Relaxed structures: Fm-3m Ag(110) on Amm2 La4O4Se3(110)

11 cells of Ag(110) on 1 of La4O4Se3(110), with [3-3-2] along [1-10]; the film is strained by −1.1% and −2.8% in the plane and +2.4% along its normal. The learned potential PET-MAD placed the film on the substrate, for up to three pairs of terminations. DFT then relaxed up to 6 Å on each side of the interface, with the rest of the substrate held and the rest of the film rigid, and the same atoms of each slab alone.

The interface (Ag88La40O40Se30), relaxed in r2SCAN+rVV10:
198
Lattice="9.4647 0 0 0 13.1573 0 0 0 43.2" pbc="T T F"
Se 8.002 4.89 6.551
O 7.814 1.245 6.699
La 3.286 2.443 6.862
O 1.55 1.464 7.48
Se 1.883 10.691 7.467
La 6.402 0.029 7.554
Se 5.858 4.38 7.585
La 1.101 6.614 7.699
O 5.747 8.106 7.677
O 4.274 1.089 8.203
La 8.922 2.4 8.219
O 9.07 7.754 8.518
La 4.16 9.133 8.627
Se 8.405 11.264 8.709
Se 2.724 4.254 9.055
La 6.93 6.918 9.066
O 2.303 7.627 9.232
La 2.215 13.111 9.255
O 7.051 1.351 9.376
Se 6.172 11.197 9.86
O 0.472 1.209 10.194
La 0.5 9.067 10.213
La 5.138 2.399 10.282
O 5.056 7.72 10.368
Se 9.194 4.721 10.519
O 3.272 1.158 11.069
La 8.023 0.185 11.182
La 3.243 6.551 11.203
O 7.984 8.139 11.191
Se 3.299 10.734 11.225
Se 6.941 4.67 11.592
La 1.439 2.427 11.998
O 1.397 7.76 12.046
O 6.033 1.182 12.092
La 5.978 9.021 12.118
Se 0.546 11.293 12.454
La 4.157 0 12.991
O 8.889 1.531 12.991
Se 4.157 4.079 12.991
La 8.889 6.819 12.991
O 4.157 7.721 12.991
Se 7.768 11.293 13.529
O 2.281 1.182 13.891
O 6.918 7.76 13.937
La 2.337 9.021 13.864
La 6.862 2.442 13.963
Se 1.431 4.714 14.299
La 0.309 0.24 14.836
O 5.042 1.143 14.836
La 5.042 6.578 14.836
O 0.309 8.11 14.836
Se 5.042 10.658 14.836
Se 8.653 4.714 15.374
La 3.221 2.442 15.709
O 3.166 7.76 15.736
O 7.802 1.182 15.782
La 7.747 9.021 15.808
Se 2.315 11.293 16.143
La 5.926 0 16.681
O 1.194 1.531 16.681
Se 5.926 4.079 16.681
La 1.194 6.819 16.681
O 5.926 7.721 16.681
Se 0.073 11.293 17.219
O 4.05 1.182 17.581
O 8.687 7.76 17.627
La 4.106 9.021 17.554
La 8.632 2.442 17.653
Se 3.2 4.714 17.988
La 2.079 0.24 18.526
O 6.811 1.143 18.526
La 6.811 6.578 18.526
O 2.079 8.11 18.526
Se 6.811 10.658 18.526
Se 0.957 4.714 19.064
La 4.961 2.418 19.394
O 4.946 7.74 19.404
O 0.113 1.209 19.485
La 0.048 9.016 19.509
Se 4.118 11.29 19.838
La 2.948 6.78 20.344
La 7.7 0.018 20.356
O 2.959 1.529 20.37
Se 7.653 4.127 20.39
O 7.707 7.714 20.423
Se 1.874 11.286 20.883
O 5.793 1.148 21.216
La 5.863 9.022 21.219
La 0.986 2.462 21.346
O 0.989 7.754 21.318
Se 4.84 4.664 21.708
O 3.885 8.015 22.087
Se 8.525 10.829 22.207
La 3.866 0.187 22.338
O 8.494 1.198 22.257
La 8.639 6.617 22.312
Se 2.681 4.676 22.918
O 1.819 1.046 23.021
La 6.614 2.508 22.963
La 1.913 9.047 23.134
O 6.708 7.776 23.171
O 5.093 1.247 23.923
Se 4.938 10.666 23.889
La 0.092 0.288 24.035
La 4.645 6.83 23.979
O 9.382 7.986 24.055
Se 9.077 3.894 24.23
La 7.697 9.309 24.629
O 2.958 7.891 24.748
Se 1.394 11.087 25.366
Ag 6.256 12.358 25.374
Ag 5.002 1.63 26.099
Ag 7.832 2.535 26.239
Ag 1.12 3.443 26.356
Ag 3.756 4.512 26.415
Ag 8.89 6.864 26.353
Ag 4.528 9.582 26.352
Ag 2.674 0.006 26.475
Ag 6.307 5.733 26.525
Ag 1.882 8.236 26.589
Ag 8.69 11.694 26.715
Ag 7.118 0.351 27.721
Ag 6.656 8.252 27.711
Ag 0.425 1.081 27.802
Ag 4.127 7.046 27.799
Ag 3.072 2.281 27.941
Ag 1.561 5.797 27.874
Ag 2.279 10.672 27.941
Ag 4.822 11.964 27.854
Ag 5.793 3.438 27.984
Ag 8.418 4.64 27.965
Ag 9.203 9.325 27.963
Ag 7.037 10.734 29.108
Ag 4.497 9.463 29.242
Ag 8.793 7.023 29.35
Ag 5.188 1.13 29.441
Ag 7.893 2.32 29.438
Ag 1.023 3.47 29.382
Ag 3.629 4.692 29.381
Ag 6.208 5.893 29.41
Ag 1.932 8.22 29.383
Ag 0.106 11.871 29.384
Ag 2.656 13.065 29.386
Ag 0.553 1.091 30.836
Ag 1.459 5.877 30.849
Ag 4.056 7.095 30.828
Ag 6.615 8.334 30.764
Ag 9.171 9.475 30.824
Ag 2.306 10.647 30.808
Ag 4.889 11.825 30.787
Ag 7.424 13.043 30.774
Ag 3.131 2.309 30.879
Ag 5.735 3.5 30.866
Ag 8.334 4.694 30.863
Ag 5.311 1.102 32.287
Ag 7.892 2.298 32.287
Ag 1.008 3.494 32.287
Ag 3.59 4.69 32.287
Ag 6.171 5.886 32.287
Ag 8.752 7.083 32.287
Ag 1.869 8.279 32.287
Ag 4.45 9.475 32.287
Ag 7.032 10.671 32.287
Ag 0.148 11.867 32.287
Ag 2.729 13.063 32.287
Ag 0.582 1.103 33.753
Ag 3.163 2.299 33.753
Ag 5.745 3.496 33.753
Ag 8.326 4.692 33.753
Ag 1.442 5.888 33.753
Ag 4.024 7.084 33.753
Ag 6.605 8.28 33.753
Ag 9.186 9.476 33.753
Ag 2.303 10.672 33.753
Ag 4.884 11.868 33.753
Ag 7.465 13.065 33.753
Ag 5.311 1.103 35.27
Ag 7.893 2.299 35.27
Ag 1.009 3.496 35.27
Ag 3.591 4.692 35.27
Ag 6.172 5.888 35.27
Ag 8.753 7.084 35.27
Ag 1.87 8.28 35.27
Ag 4.451 9.476 35.27
Ag 7.032 10.672 35.27
Ag 0.149 11.868 35.27
Ag 2.73 13.065 35.27
Ag 0.577 1.103 36.653
Ag 3.159 2.299 36.653
Ag 5.74 3.495 36.653
Ag 8.321 4.692 36.653
Ag 1.438 5.888 36.653
Ag 4.019 7.084 36.653
Ag 6.6 8.28 36.653
Ag 9.182 9.476 36.653
Ag 2.298 10.672 36.653
Ag 4.879 11.868 36.653
Ag 7.461 13.064 36.653

The strained slab of Fm-3m Ag(110) alone (Ag88), relaxed in r2SCAN+rVV10:
88
Lattice="9.4647 0 0 0 13.1573 0 0 0 24" pbc="T T F"
Ag 5.297 1.102 6.889
Ag 7.877 2.301 6.891
Ag 0.993 3.501 6.891
Ag 3.571 4.701 6.894
Ag 6.155 5.893 6.895
Ag 8.736 7.085 6.894
Ag 1.851 8.282 6.893
Ag 4.431 9.483 6.892
Ag 7.014 10.677 6.891
Ag 0.132 11.871 6.892
Ag 2.715 13.063 6.891
Ag 0.565 1.105 8.276
Ag 3.147 2.302 8.273
Ag 5.726 3.496 8.275
Ag 8.307 4.692 8.279
Ag 1.423 5.891 8.284
Ag 4.004 7.091 8.279
Ag 6.584 8.285 8.277
Ag 9.165 9.479 8.278
Ag 2.282 10.674 8.28
Ag 4.866 11.871 8.281
Ag 7.449 13.067 8.279
Ag 5.296 1.107 9.797
Ag 7.879 2.3 9.797
Ag 0.997 3.493 9.798
Ag 3.577 4.693 9.799
Ag 6.157 5.889 9.798
Ag 8.737 7.086 9.799
Ag 1.854 8.283 9.801
Ag 4.435 9.479 9.799
Ag 7.018 10.674 9.799
Ag 0.134 11.871 9.799
Ag 2.715 13.066 9.797
Ag 0.563 1.102 11.263
Ag 3.142 2.3 11.261
Ag 5.726 3.496 11.261
Ag 8.307 4.691 11.261
Ag 1.423 5.887 11.263
Ag 4.003 7.085 11.261
Ag 6.584 8.28 11.261
Ag 9.166 9.477 11.261
Ag 2.283 10.674 11.264
Ag 4.865 11.87 11.263
Ag 7.446 13.065 11.261
Ag 5.293 1.102 12.745
Ag 7.875 2.298 12.745
Ag 0.991 3.494 12.745
Ag 3.573 4.691 12.745
Ag 6.154 5.887 12.745
Ag 8.735 7.083 12.745
Ag 1.852 8.279 12.745
Ag 4.433 9.475 12.745
Ag 7.014 10.671 12.745
Ag 0.131 11.867 12.745
Ag 2.712 13.063 12.745
Ag 0.565 1.103 14.21
Ag 3.146 2.3 14.21
Ag 5.727 3.496 14.21
Ag 8.309 4.692 14.21
Ag 1.425 5.888 14.21
Ag 4.007 7.084 14.21
Ag 6.588 8.28 14.21
Ag 9.169 9.476 14.21
Ag 2.286 10.672 14.21
Ag 4.867 11.869 14.21
Ag 7.448 13.065 14.21
Ag 5.294 1.103 15.727
Ag 7.876 2.3 15.727
Ag 0.992 3.496 15.727
Ag 3.573 4.692 15.727
Ag 6.155 5.888 15.727
Ag 8.736 7.084 15.727
Ag 1.853 8.28 15.727
Ag 4.434 9.476 15.727
Ag 7.015 10.672 15.727
Ag 0.132 11.868 15.727
Ag 2.713 13.065 15.727
Ag 0.56 1.103 17.111
Ag 3.142 2.299 17.111
Ag 5.723 3.496 17.111
Ag 8.304 4.692 17.111
Ag 1.421 5.888 17.111
Ag 4.002 7.084 17.111
Ag 6.583 8.28 17.111
Ag 9.165 9.476 17.111
Ag 2.281 10.672 17.111
Ag 4.862 11.868 17.111
Ag 7.444 13.065 17.111
